Relaxed surfaces of Fe7Nb4Zr2 (R-3m)

Miller indices refer to the conventional cell with roughly a = 5.0 Å, c = 27.4 Å. A slab's termination, or an adsorbate's site, needn't be the most stable one. Unless it was free, the lattice is the bulk crystal's, which may come from another functional.

A (0001) slab (14 Fe, 8 Nb and 4 Zr atoms, net moment 27.8 μB), relaxed in r2SCAN with the first 12 atoms held:
26
Lattice="4.9814 0 0 -2.4907 4.314 0 0 0 31.7135" pbc="T T F"
Nb 0 0 12.534
Nb 2.491 1.438 12.604
Nb 0 2.876 13.779
Fe 1.247 0.72 15.067
Fe 3.735 0.72 15.067
Fe 2.491 2.874 15.067
Zr 0 2.876 16.647
Fe 0 0 17.142
Zr 2.491 1.438 17.637
Fe 0 1.44 19.218
Fe -1.244 3.594 19.218
Fe 1.244 3.594 19.218
Zr 0 0 7.587
Fe 2.491 1.438 8.025
Zr 0 2.876 8.567
Fe 1.242 0.717 10.075
Fe 3.739 0.717 10.075
Fe 2.491 2.88 10.075
Nb 0 2.876 11.362
Nb 2.491 1.438 20.499
Nb 0 2.876 21.639
Nb 0 0 21.677
Nb 2.491 1.438 23.033
Fe 0 1.441 24.063
Fe -1.243 3.593 24.063
Fe 1.243 3.593 24.063

A (0001) slab (28 Fe, 16 Nb and 8 Zr atoms, net moment 56.4 μB), relaxed in r2SCAN with the first 26 atoms held:
52
Lattice="4.9814 0 0 0 8.628 0 0 0 33.2936" pbc="T T F"
Nb 0 0 12.534
Nb 2.491 4.314 12.534
Nb 2.491 1.438 12.604
Nb 0 5.752 12.604
Nb 0 2.876 13.779
Nb 2.491 7.19 13.779
Fe 1.247 0.72 15.067
Fe 3.735 0.72 15.067
Fe 2.491 2.874 15.067
Fe 1.244 5.034 15.067
Fe 3.737 5.034 15.067
Fe 0 7.188 15.067
Zr 0 2.876 16.647
Zr 2.491 7.19 16.647
Fe 0 0 17.142
Fe 2.491 4.314 17.142
Zr 2.491 1.438 17.637
Zr 0 5.752 17.637
Fe 0 1.44 19.218
Fe 1.244 3.594 19.218
Fe 3.737 3.594 19.218
Fe 2.491 5.754 19.218
Fe 1.247 7.908 19.218
Fe 3.735 7.908 19.218
Nb 2.491 1.438 20.506
Nb 0 5.752 20.506
Zr 0 8.605 7.67
Fe 2.491 1.311 8.133
Fe 0 5.893 8.111
Zr 0 3.001 8.546
Zr 2.491 6.991 8.552
Fe 2.491 2.892 10.047
Fe 1.239 0.712 10.082
Fe 3.743 0.712 10.082
Fe 1.251 5.018 10.1
Fe 3.73 5.018 10.1
Fe 0 7.189 10.125
Nb 0 2.871 11.353
Nb 2.491 7.195 11.353
Nb 0 2.889 21.655
Nb 2.491 4.328 21.7
Nb 2.491 7.179 21.668
Nb 0 8.614 21.685
Nb 2.491 1.435 22.892
Nb 0 5.758 23.065
Fe 1.266 3.557 24.136
Fe 3.715 3.557 24.136
Fe 1.267 7.947 24.138
Fe 3.715 7.947 24.138
Fe 0 1.44 24.178
Fe 2.491 5.752 24.197
Zr 2.491 1.439 25.604

A (01-12) slab (21 Fe, 12 Nb and 6 Zr atoms, net moment 41.7 μB), relaxed in r2SCAN:
39
Lattice="4.9814 0 0 0 9.5883 0 0 0 25.9952" pbc="T T F"
Zr 2.491 7.913 7.609
Nb 0 2.684 7.743
Fe 1.263 5.239 7.679
Fe 3.719 5.239 7.679
Fe 0 9.466 8.117
Nb 2.491 0.983 8.559
Fe 0 7.026 8.836
Nb 2.491 3.309 9.324
Fe 0 4.597 9.664
Zr 2.491 6.12 10.104
Fe 1.246 8.759 10.16
Fe 3.735 8.759 10.16
Nb 0 1.811 10.284
Nb 2.491 1.299 11.618
Fe 1.245 3.943 11.712
Fe 3.736 3.943 11.712
Zr 0 6.614 11.765
Fe 2.491 8.128 12.228
Nb 0 9.341 12.607
Fe 2.491 5.706 12.998
Nb 0 2.071 13.388
Fe 2.491 3.285 13.768
Zr 0 4.798 14.23
Fe 1.245 7.47 14.283
Fe 3.736 7.47 14.283
Nb 2.491 0.526 14.377
Nb 0 0.013 15.712
Fe 1.246 2.654 15.835
Fe 3.735 2.654 15.835
Zr 2.491 5.292 15.891
Fe 0 6.816 16.331
Nb 2.491 8.104 16.671
Fe 0 4.387 17.159
Nb 2.491 0.842 17.437
Fe 0 1.947 17.878
Fe 1.263 6.173 18.316
Fe 3.719 6.173 18.316
Nb 0 8.729 18.252
Zr 2.491 3.5 18.386

A (10-14) slab (21 Fe, 12 Nb and 6 Zr atoms, net moment 42.3 μB), relaxed in r2SCAN:
39
Lattice="4.9814 0 0 0 10.8051 0 0 0 25.2658" pbc="T T F"
Zr 0 7.97 7.603
Fe 0 5.068 7.83
Nb 0 2.183 8.056
Nb 2.491 4.389 8.392
Fe 1.238 10.555 8.505
Fe 3.744 10.555 8.505
Fe 2.491 8.479 8.953
Fe 1.23 6.385 9.509
Fe 3.752 6.385 9.509
Nb 2.491 2.13 9.6
Nb 0 3.869 10.187
Fe 0 0.969 10.296
Zr 0 8.844 10.475
Zr 2.491 10.473 11.144
Fe 2.491 7.521 11.329
Nb 2.491 4.593 11.428
Nb 0 6.429 11.996
Fe 1.246 2.129 12.12
Fe 3.735 2.129 12.12
Fe 0 0 12.633
Fe 1.246 8.676 13.146
Fe 3.735 8.676 13.146
Nb 0 4.376 13.27
Nb 2.491 6.212 13.837
Fe 2.491 3.284 13.937
Zr 2.491 0.332 14.122
Zr 0 1.961 14.791
Fe 0 9.836 14.97
Nb 0 6.936 15.079
Nb 2.491 8.675 15.665
Fe 1.23 4.42 15.757
Fe 3.752 4.42 15.757
Fe 2.491 2.326 16.312
Fe 1.238 0.25 16.761
Fe 3.744 0.25 16.761
Nb 2.491 6.416 16.873
Nb 0 8.622 17.209
Fe 0 5.737 17.435
Zr 0 2.835 17.662

A (10-11) slab (21 Fe, 12 Nb and 6 Zr atoms, net moment 45.8 μB), relaxed in r2SCAN:
39
Lattice="4.9814 0 0 -2.4907 9.2591 0 0 0 27.4091" pbc="T T F"
Fe 0 2.023 7.759
Nb 2.491 3.49 7.829
Zr 2.491 0.451 7.921
Nb 0 4.518 8.83
Fe -1.231 7.084 9.039
Fe 1.231 7.084 9.039
Fe 0 0.014 9.368
Fe 1.257 2.171 9.852
Fe 3.724 2.171 9.852
Nb 2.491 4.692 10.201
Zr 0 9.016 10.889
Fe 2.491 7.458 11.142
Nb 0 6.194 11.389
Nb 0 3.768 11.811
Fe 2.491 2.496 11.987
Zr 0 0.937 12.201
Nb 2.491 5.237 12.965
Fe -1.244 7.774 13.291
Fe 1.244 7.774 13.291
Fe 2.491 0.67 13.705
Fe 1.247 2.825 14.118
Fe 3.734 2.825 14.118
Nb 0 5.362 14.444
Zr 0 0.403 15.208
Fe 0 8.103 15.422
Nb 2.491 6.831 15.598
Nb 2.491 4.405 16.02
Fe 0 3.141 16.267
Zr 2.491 1.583 16.52
Nb 0 5.907 17.208
Fe -1.234 8.428 17.558
Fe 1.234 8.428 17.558
Fe 0 1.326 18.042
Fe 1.259 3.515 18.37
Fe 3.722 3.515 18.37
Nb 2.491 6.081 18.58
Zr 2.491 0.889 19.488
Nb 0 7.109 19.58
Fe 2.491 8.576 19.65

A (0 1 -1 11) slab (35 Fe, 20 Nb and 10 Zr atoms, net moment 72.4 μB), relaxed in r2SCAN:
65
Lattice="4.9814 0 0 2.4907 18.2722 0 0 0 25.8051" pbc="T T F"
Fe 2.491 12.747 7.72
Zr 2.491 8.379 8.3
Nb 4.981 16.358 8.468
Nb 2.491 18.009 8.538
Fe 1.24 2.4 8.612
Fe 3.741 2.4 8.612
Fe 4.981 6.782 8.642
Nb 4.981 13.258 8.605
Fe 3.714 10.908 8.739
Fe 6.249 10.908 8.739
Zr 2.491 5.25 8.813
Nb 2.491 15.2 9.1
Fe 2.491 0.542 9.582
Fe 4.981 9.032 9.677
Zr 4.981 4.435 10.365
Nb 2.491 12.778 10.502
Fe 2.491 2.913 10.63
Fe 1.255 7.116 10.685
Fe 3.727 7.116 10.685
Nb 2.491 9.62 10.834
Nb 4.981 14.49 10.806
Fe 3.74 17.034 10.791
Fe 6.223 17.034 10.791
Zr 4.981 1.399 10.962
Nb 4.981 11.454 11.205
Fe 2.491 5.229 11.712
Fe 2.491 15.176 11.92
Zr 2.491 0.691 12.57
Nb 4.981 8.98 12.603
Fe 1.244 3.356 12.79
Fe 3.737 3.356 12.79
Nb 4.981 5.874 12.842
Fe 2.491 17.471 12.903
Nb 2.491 10.796 12.963
Fe 3.735 13.314 13.016
Fe 6.228 13.314 13.016
Nb 2.491 7.689 13.202
Zr 4.981 15.979 13.235
Fe 4.981 1.493 13.885
Fe 4.981 11.44 14.093
Nb 2.491 5.216 14.6
Zr 2.491 15.271 14.843
Nb 2.491 2.18 14.999
Nb 4.981 7.049 14.971
Fe 3.74 17.908 15.014
Fe 6.223 17.908 15.014
Fe 3.745 9.554 15.12
Fe 6.217 9.554 15.12
Fe 4.981 13.757 15.175
Nb 4.981 3.891 15.303
Zr 2.491 12.234 15.44
Fe 2.491 7.637 16.128
Fe 4.981 16.128 16.223
Nb 4.981 1.47 16.705
Zr 4.981 11.419 16.992
Fe 1.223 5.762 17.066
Fe 3.758 5.762 17.066
Nb 2.491 3.412 17.2
Fe 2.491 9.888 17.163
Fe 3.731 14.269 17.193
Fe 6.232 14.269 17.193
Nb 2.491 0.312 17.337
Nb 2.491 16.933 17.267
Zr 4.981 8.29 17.505
Fe 4.981 3.923 18.085

A (10-17) slab (28 Fe, 16 Nb and 8 Zr atoms, net moment 55.8 μB), relaxed in r2SCAN:
52
Lattice="4.9814 0 0 -2.4907 13.601 0 0 0 26.3709" pbc="T T F"
Zr 0 6.235 7.713
Fe -1.247 9.058 7.918
Fe 1.247 9.058 7.918
Nb 2.491 11.757 8.306
Nb 0 13.477 8.539
Fe 0 3.503 8.594
Fe 2.491 7.151 8.86
Nb 2.491 2.956 9.177
Fe 0 10.775 9.198
Nb 0 0.819 9.413
Fe 1.246 5.251 9.909
Fe 3.735 5.251 9.909
Zr 0 7.922 10.192
Zr 2.491 9.696 10.391
Fe -1.246 12.315 10.706
Fe 1.246 12.315 10.706
Nb 2.491 1.25 11.155
Nb 0 3.022 11.216
Fe 2.491 6.87 11.359
Fe 0 10.401 11.745
Fe 0 0.323 12.153
Nb 2.491 4.104 12.228
Nb 0 6.01 12.3
Fe -1.244 8.471 12.794
Fe 1.244 8.471 12.794
Zr 2.491 11.119 13.092
Zr 0 12.89 13.278
Fe 1.244 1.937 13.577
Fe 3.737 1.937 13.577
Nb 0 4.398 14.071
Nb 2.491 6.304 14.143
Fe 0 10.085 14.218
Fe 0 0.007 14.626
Fe 2.491 3.538 15.012
Nb 0 7.387 15.155
Nb 2.491 9.158 15.216
Fe -1.245 11.694 15.665
Fe 1.245 11.694 15.665
Zr 2.491 0.712 15.98
Zr 0 2.486 16.178
Fe 1.246 5.157 16.462
Fe 3.735 5.157 16.462
Nb 0 9.589 16.958
Nb 2.491 7.452 17.193
Fe 2.491 13.234 17.173
Fe 2.491 3.257 17.511
Fe 0 6.905 17.777
Nb 2.491 10.533 17.832
Nb 0 12.253 18.065
Fe 1.247 1.35 18.453
Fe 3.735 1.35 18.453
Zr 0 4.173 18.658

A (1 0 -1 10) slab (35 Fe, 20 Nb and 10 Zr atoms, net moment 72.4 μB), relaxed in r2SCAN with the first 20 atoms held:
65
Lattice="4.9814 0 0 0 17.0425 0 0 0 26.3682" pbc="T T F"
Fe 1.244 1.919 11.18
Fe 3.737 1.919 11.18
Nb 0 14.569 11.388
Fe 2.491 10.819 11.922
Fe 0 7.28 12.131
Fe 2.491 3.741 12.339
Nb 0 17.033 12.873
Fe 1.244 12.641 13.081
Fe 3.737 12.641 13.081
Nb 2.491 15.152 13.152
Zr 2.491 8.228 13.32
Zr 0 9.973 13.256
Nb 0 3.048 13.425
Fe 1.247 5.559 13.496
Fe 3.735 5.559 13.496
Nb 2.491 1.167 13.704
Fe 0 14.459 14.238
Fe 2.491 10.92 14.446
Fe 0 7.381 14.654
Nb 2.491 3.631 15.188
Fe 0 16.945 7.645
Fe 2.491 13.429 7.854
Nb 2.491 8.071 8.516
Nb 0 9.768 8.461
Zr 0 2.676 8.641
Fe 1.245 5.397 8.558
Fe 3.737 5.397 8.558
Zr 2.491 0.785 8.678
Nb 0 12.857 8.674
Fe 1.248 15.259 8.933
Fe 3.733 15.259 8.933
Nb 2.491 10.855 9.16
Fe 0 7.244 9.563
Fe 2.491 3.603 9.746
Fe 0 0.091 10.04
Nb 2.491 13.323 10.547
Fe 1.247 8.988 10.793
Fe 3.734 8.988 10.793
Nb 0 11.541 10.839
Zr 2.491 6.352 10.917
Zr 0 4.576 11.007
Nb 2.491 16.463 11.133
Fe 1.248 16.277 15.428
Fe 3.733 16.277 15.428
Nb 0 1.734 15.459
Zr 2.491 13.62 15.563
Nb 2.491 6.667 15.739
Zr 0 11.848 15.659
Fe 1.243 9.216 15.784
Fe 3.738 9.216 15.784
Nb 0 4.887 16.009
Fe 2.491 1.05 16.622
Fe 0 14.595 16.835
Fe 2.491 10.96 17.017
Nb 0 7.342 17.412
Fe 1.231 2.924 17.639
Fe 3.751 2.924 17.639
Nb 2.491 5.3 17.84
Zr 0 0.368 17.881
Zr 2.491 15.498 17.919
Fe 1.246 12.805 18.018
Fe 3.735 12.805 18.018
Nb 2.491 8.426 18.108
Nb 0 10.132 18.056
Fe 0 4.739 18.705

A (01-15) slab (28 Fe, 16 Nb and 8 Zr atoms, net moment 55.5 μB), relaxed in r2SCAN:
52
Lattice="4.9814 0 0 2.4907 11.6344 0 0 0 28.261" pbc="T T F"
Fe 1.249 5.006 7.704
Fe 3.733 5.006 7.704
Zr 4.981 2.389 8.16
Nb 2.491 8.65 8.275
Nb 4.981 7.287 8.688
Fe 4.981 10.075 8.875
Fe 2.491 0.996 9.028
Fe 2.491 3.487 9.162
Nb 2.491 6.321 9.701
Zr 2.491 11.328 9.771
Nb 4.981 4.478 10.031
Fe 3.73 8.771 10.609
Fe 6.233 8.771 10.609
Fe 1.246 2.149 10.856
Fe 3.736 2.149 10.856
Nb 4.981 6.394 11.573
Zr 4.981 11.233 11.564
Nb 2.491 4.572 11.914
Fe 2.491 7.423 12.321
Fe 2.491 9.958 12.412
Fe 4.981 0.831 12.55
Nb 4.981 3.627 12.992
Zr 4.981 8.682 13.261
Nb 2.491 1.84 13.356
Fe 3.731 6.072 14.013
Fe 6.232 6.072 14.013
Fe 3.741 11.139 14.248
Fe 6.222 11.139 14.248
Nb 2.491 3.738 14.905
Zr 2.491 8.529 15
Nb 4.981 1.95 15.269
Fe 4.981 4.746 15.711
Fe 4.981 7.253 15.85
Fe 4.981 9.788 15.94
Nb 2.491 1.005 16.347
Zr 2.491 5.979 16.697
Nb 2.491 10.817 16.688
Fe 1.246 3.428 17.405
Fe 3.736 3.428 17.405
Fe 3.743 8.44 17.652
Fe 6.22 8.44 17.652
Nb 4.981 1.099 18.23
Zr 4.981 5.883 18.49
Nb 4.981 10.891 18.56
Fe 2.491 2.09 19.099
Fe 2.491 4.581 19.233
Fe 2.491 7.137 19.386
Nb 2.491 9.925 19.573
Nb 4.981 8.562 19.986
Zr 4.981 3.188 20.102
Fe 1.249 0.571 20.557
Fe 3.733 0.571 20.557

A (11-26) slab (35 Fe, 20 Nb and 10 Zr atoms, net moment 72.4 μB), relaxed in r2SCAN with the first 25 atoms held:
65
Lattice="8.628 0 0 2.876 10.4153 0 0 0 25.5228" pbc="T T F"
Fe 2.156 5.687 10.78
Fe 6.47 5.685 10.782
Fe 2.876 3.268 10.882
Nb 10.066 8.445 10.865
Nb 7.19 8.506 10.899
Fe 3.596 0.849 10.984
Fe 7.91 0.85 10.982
Zr 8.628 3.703 11.119
Nb 4.314 9.538 11.461
Fe 4.316 5.091 11.875
Fe 5.75 0.254 12.077
Nb 8.628 6.222 12.491
Zr 1.438 1.642 12.833
Fe 2.156 4.494 12.97
Fe 6.47 4.496 12.967
Fe 7.19 2.077 13.069
Nb 2.876 7.315 13.086
Nb 5.752 7.254 13.053
Fe 6.472 10.074 13.169
Fe 10.786 10.073 13.172
Zr 4.314 2.512 13.306
Nb 8.628 8.347 13.648
Fe 8.63 3.899 14.062
Fe 4.312 9.478 14.264
Nb 4.314 5.03 14.678
Fe 4.314 7.685 7.651
Fe 5.773 2.617 7.835
Nb 8.652 8.374 8.248
Zr 1.385 4.033 8.417
Fe 2.21 6.887 8.643
Fe 7.188 4.447 8.73
Fe 6.446 6.95 8.661
Fe 3.605 2.089 8.824
Fe 7.897 2.073 8.841
Zr 4.367 4.929 8.831
Nb 2.845 9.722 8.839
Nb 5.783 9.68 8.801
Nb 5.747 0.24 9.294
Fe 8.639 6.26 9.675
Fe 1.442 1.459 9.832
Nb 4.314 7.392 10.324
Zr 5.738 2.823 10.648
Zr 5.746 0.445 15.009
Fe 2.166 3.283 15.152
Fe 6.468 3.288 15.169
Nb 10.073 6.043 15.234
Nb 7.176 6.109 15.245
Fe 2.871 0.856 15.291
Fe 10.785 8.883 15.339
Fe 6.467 8.896 15.374
Zr 8.643 1.347 15.508
Nb 4.328 7.166 15.895
Fe 4.319 2.684 16.305
Fe 8.604 8.305 16.425
Nb 8.627 3.949 16.829
Fe 2.187 2.016 17.294
Fe 6.456 2.054 17.319
Nb 2.85 4.78 17.29
Nb 5.769 4.769 17.263
Zr 4.28 9.613 17.264
Fe 10.045 10.08 17.334
Fe 2.121 7.586 17.381
Fe 6.465 7.688 17.463
Zr 4.356 0.09 17.689
Nb 8.538 6.139 17.879

A (01-18) slab (28 Fe, 16 Nb and 8 Zr atoms, net moment 57.7 μB), relaxed in r2SCAN:
52
Lattice="4.9814 0 0 0 14.6971 0 0 0 24.9487" pbc="T T F"
Nb 0 7.49 7.65
Fe 0 13.549 7.823
Zr 2.491 2.724 7.914
Fe 1.256 5.283 7.952
Fe 3.725 5.283 7.952
Nb 2.491 9.804 7.971
Fe 0 1.2 8.443
Zr 2.491 14.447 8.873
Fe 1.228 11.833 9.083
Fe 3.753 11.833 9.083
Fe 0 3.591 9.197
Nb 2.491 7.459 9.358
Nb 0 9.216 9.392
Nb 2.491 4.411 10.198
Nb 0 6.276 10.291
Fe 2.491 10.117 10.446
Fe 1.253 1.913 10.484
Fe 3.728 1.913 10.484
Zr 0 13.953 10.608
Fe 2.491 12.527 11.134
Zr 0 11.065 11.638
Fe 2.491 0.232 11.815
Fe 1.244 8.399 11.757
Fe 3.738 8.399 11.757
Nb 0 4.046 12.079
Nb 2.491 5.904 12.123
Nb 0 1.044 12.825
Nb 2.491 2.902 12.87
Fe 0 6.715 13.133
Fe 1.247 13.246 13.192
Fe 3.735 13.246 13.192
Zr 2.491 10.58 13.311
Fe 0 9.118 13.814
Zr 2.491 7.691 14.341
Fe 1.237 5.034 14.465
Fe 3.744 5.034 14.465
Fe 0 11.528 14.503
Nb 2.491 0.672 14.657
Nb 0 2.537 14.751
Nb 2.491 12.428 15.556
Nb 0 14.186 15.591
Fe 2.491 3.356 15.751
Fe 1.262 9.812 15.866
Fe 3.719 9.812 15.866
Zr 0 7.197 16.076
Fe 2.491 5.748 16.506
Fe 1.235 1.664 16.997
Fe 3.747 1.664 16.997
Zr 0 4.223 17.035
Nb 0 11.841 16.977
Fe 2.491 8.096 17.126
Nb 2.491 14.155 17.299

A (11-20) slab (35 Fe, 20 Nb and 10 Zr atoms, net moment 73 μB), relaxed in r2SCAN with the first 26 atoms held:
65
Lattice="8.628 0 0 2.876 9.1468 0 0 0 26.2094" pbc="T T F"
Fe 0 0 11.237
Zr 5.752 0.495 11.237
Fe 1.44 2.075 11.237
Nb 5.752 3.363 11.237
Nb 2.876 4.539 11.237
Nb 8.628 4.608 11.237
Nb 5.752 5.783 11.237
Fe 10.064 7.071 11.237
Zr 5.752 8.651 11.237
Fe 3.594 2.075 12.481
Fe 7.908 2.075 12.484
Fe 3.596 7.071 12.484
Fe 7.91 7.071 12.481
Fe 4.314 0 13.728
Zr 1.438 0.495 13.728
Fe 5.754 2.075 13.728
Nb 1.438 3.363 13.728
Nb 7.19 4.539 13.728
Nb 4.314 4.608 13.728
Nb 10.066 5.783 13.728
Fe 5.75 7.071 13.728
Zr 10.066 8.651 13.728
Fe 3.594 2.075 14.975
Fe 7.908 2.075 14.972
Fe 3.596 7.071 14.972
Fe 7.91 7.071 14.975
Fe 3.635 2.201 7.6
Fe 7.932 2.182 7.597
Fe 7.869 6.946 7.6
Fe 3.572 6.965 7.597
Fe 4.314 0 8.733
Zr 1.492 0.455 8.69
Fe 5.761 2.118 8.739
Fe 5.743 7.028 8.739
Zr 10.012 8.692 8.69
Nb 1.444 3.35 8.849
Nb 4.302 4.596 8.772
Nb 7.202 4.55 8.772
Nb 10.06 5.797 8.849
Fe 3.609 2.048 9.99
Fe 7.904 2.059 9.971
Fe 3.6 7.088 9.971
Fe 7.895 7.099 9.99
Zr 5.753 0.473 16.203
Fe 1.43 2.071 16.227
Nb 5.761 3.329 16.207
Nb 2.915 4.535 16.217
Nb 8.589 4.612 16.217
Nb 5.743 5.817 16.207
Fe 10.074 7.075 16.227
Zr 5.751 8.674 16.203
Fe 0 0 16.267
Fe 3.572 2.103 17.497
Fe 7.906 2.059 17.54
Fe 7.932 7.044 17.497
Fe 3.598 7.087 17.54
Fe 4.314 0 18.589
Fe 5.715 2.093 18.635
Nb 1.429 3.403 18.565
Nb 7.165 4.514 18.574
Nb 4.339 4.633 18.574
Nb 10.075 5.744 18.565
Fe 5.789 7.053 18.635
Zr 1.494 0.438 18.714
Zr 10.01 8.709 18.714

A (20-25) slab (42 Fe, 24 Nb and 12 Zr atoms, net moment 88.9 μB), relaxed in r2SCAN:
78
Lattice="4.9814 0 0 -2.4907 19.6558 0 0 0 26.1598" pbc="T T F"
Zr 2.491 7.528 7.607
Nb 0 12.082 7.77
Fe 1.278 0.638 7.993
Fe 3.703 0.638 7.993
Nb 0 3.089 7.97
Fe 2.491 10.508 8.007
Fe 0 18.045 8.032
Fe 0 6.118 8.133
Fe -1.228 15.706 8.194
Fe 1.228 15.706 8.194
Nb 2.491 13.235 8.539
Zr 0 9.09 8.565
Nb 2.491 4.951 8.69
Zr 2.491 18.092 9.336
Nb 2.491 2.68 9.554
Nb 0 13.736 9.849
Fe 0 1.406 9.942
Fe -1.237 11.229 10.041
Fe 1.237 11.229 10.041
Fe 1.24 6.884 10.148
Fe 3.741 6.884 10.148
Fe 2.491 9.048 10.055
Fe 0 16.668 10.092
Nb 0 4.312 10.389
Zr 0 19.569 10.506
Nb 2.491 15.486 10.626
Zr 0 9.113 11.607
Nb 2.491 13.218 11.606
Nb 2.491 4.76 11.758
Fe 1.244 2.195 11.972
Fe 3.737 2.195 11.972
Fe 2.491 19.647 12.006
Fe 0 12.017 12.064
Fe -1.251 17.46 12.095
Fe 1.251 17.46 12.095
Fe 2.491 7.635 12.168
Nb 0 14.916 12.384
Nb 0 6.44 12.633
Zr 2.491 10.545 12.613
Zr 2.491 0.072 13.547
Nb 0 4.177 13.527
Nb 2.491 15.357 13.776
Fe 2.491 2.982 13.992
Fe -1.24 12.812 14.065
Fe 1.24 12.812 14.065
Fe 2.491 18.256 14.096
Fe 1.244 8.422 14.188
Fe 3.737 8.422 14.188
Fe 0 10.626 14.154
Nb 2.491 5.857 14.402
Zr 0 1.504 14.553
Nb 0 17.054 14.554
Nb 0 14.787 15.534
Zr 2.491 10.704 15.654
Nb 0 6.305 15.771
Fe 1.24 3.733 16.012
Fe 3.741 3.733 16.012
Fe 2.491 1.569 16.105
Fe 2.491 13.605 16.068
Fe -1.254 19.044 16.118
Fe 1.254 19.044 16.118
Fe 0 9.21 16.218
Nb 2.491 16.537 16.311
Nb 2.491 7.937 16.606
Zr 0 12.181 16.823
Nb 2.491 5.666 17.47
Zr 0 1.527 17.594
Nb 0 17.038 17.621
Fe 0 4.499 18.026
Fe -1.263 14.567 17.966
Fe 1.263 14.567 17.966
Fe 2.491 12.228 18.128
Fe 2.491 0.109 18.152
Nb 0 7.528 18.19
Fe 1.278 9.979 18.167
Fe 3.703 9.979 18.167
Nb 2.491 18.191 18.39
Zr 2.491 3.089 18.553

A (11-23) slab (35 Fe, 20 Nb and 10 Zr atoms, net moment 72.2 μB), relaxed in r2SCAN with the first 23 atoms held:
65
Lattice="8.628 0 0 -1.438 9.4798 0 0 0 26.6008" pbc="T T F"
Fe 5.75 4.86 11.216
Zr 1.438 6.384 11.631
Fe 7.19 6.862 11.761
Zr 4.314 7.34 11.891
Fe 0.002 8.865 12.306
Fe 3.596 4.533 12.416
Fe 7.91 4.532 12.419
Nb 5.752 0.628 12.645
Nb 0 1.829 12.972
Nb 2.876 1.762 12.954
Nb 5.752 2.963 13.281
Fe 2.156 8.538 13.507
Fe 6.47 8.537 13.509
Fe 1.436 4.205 13.619
Zr 5.752 5.73 14.034
Fe 2.876 6.208 14.164
Zr 0 6.686 14.294
Fe 4.316 8.21 14.71
Fe 3.596 3.878 14.822
Fe 7.91 3.879 14.819
Nb 0 9.453 15.048
Nb 7.19 1.107 15.357
Nb 4.314 1.174 15.375
Fe 1.437 0.905 7.614
Fe -0.725 5.658 7.663
Fe 3.543 5.681 7.667
Nb 5.816 1.761 8.024
Nb -0.031 3.118 8.312
Nb 2.92 3.098 8.293
Nb 5.735 4.175 8.591
Fe 3.583 0.421 8.756
Fe 7.969 0.38 8.75
Fe 1.432 5.438 8.814
Zr 5.703 7.051 9.146
Fe 2.884 7.495 9.326
Zr 0.074 7.955 9.302
Fe 5.759 0.037 9.898
Fe -0.724 5.19 10.001
Fe 3.588 5.209 10.031
Nb 1.446 1.236 10.283
Nb 7.203 2.418 10.587
Nb 4.302 2.488 10.597
Nb 1.442 3.608 10.933
Fe 2.157 9.162 11.098
Fe 6.482 9.162 11.086
Nb 1.421 2.317 15.726
Fe 2.15 7.881 15.933
Fe 6.478 7.879 15.925
Fe 5.752 3.545 16.025
Zr 1.43 5.079 16.414
Fe 7.198 5.542 16.581
Zr 4.32 6.04 16.681
Fe -0.003 7.577 17.173
Fe 3.6 3.206 17.26
Fe 7.893 3.224 17.308
Nb 4.326 8.856 17.371
Nb 2.861 0.387 17.656
Nb -0.017 0.491 17.702
Nb 5.743 1.669 17.978
Fe 2.165 7.219 18.292
Fe 6.499 7.173 18.304
Fe 1.425 2.87 18.393
Zr 5.794 4.419 18.765
Fe 2.827 4.892 18.793
Zr 0.072 5.5 19.054
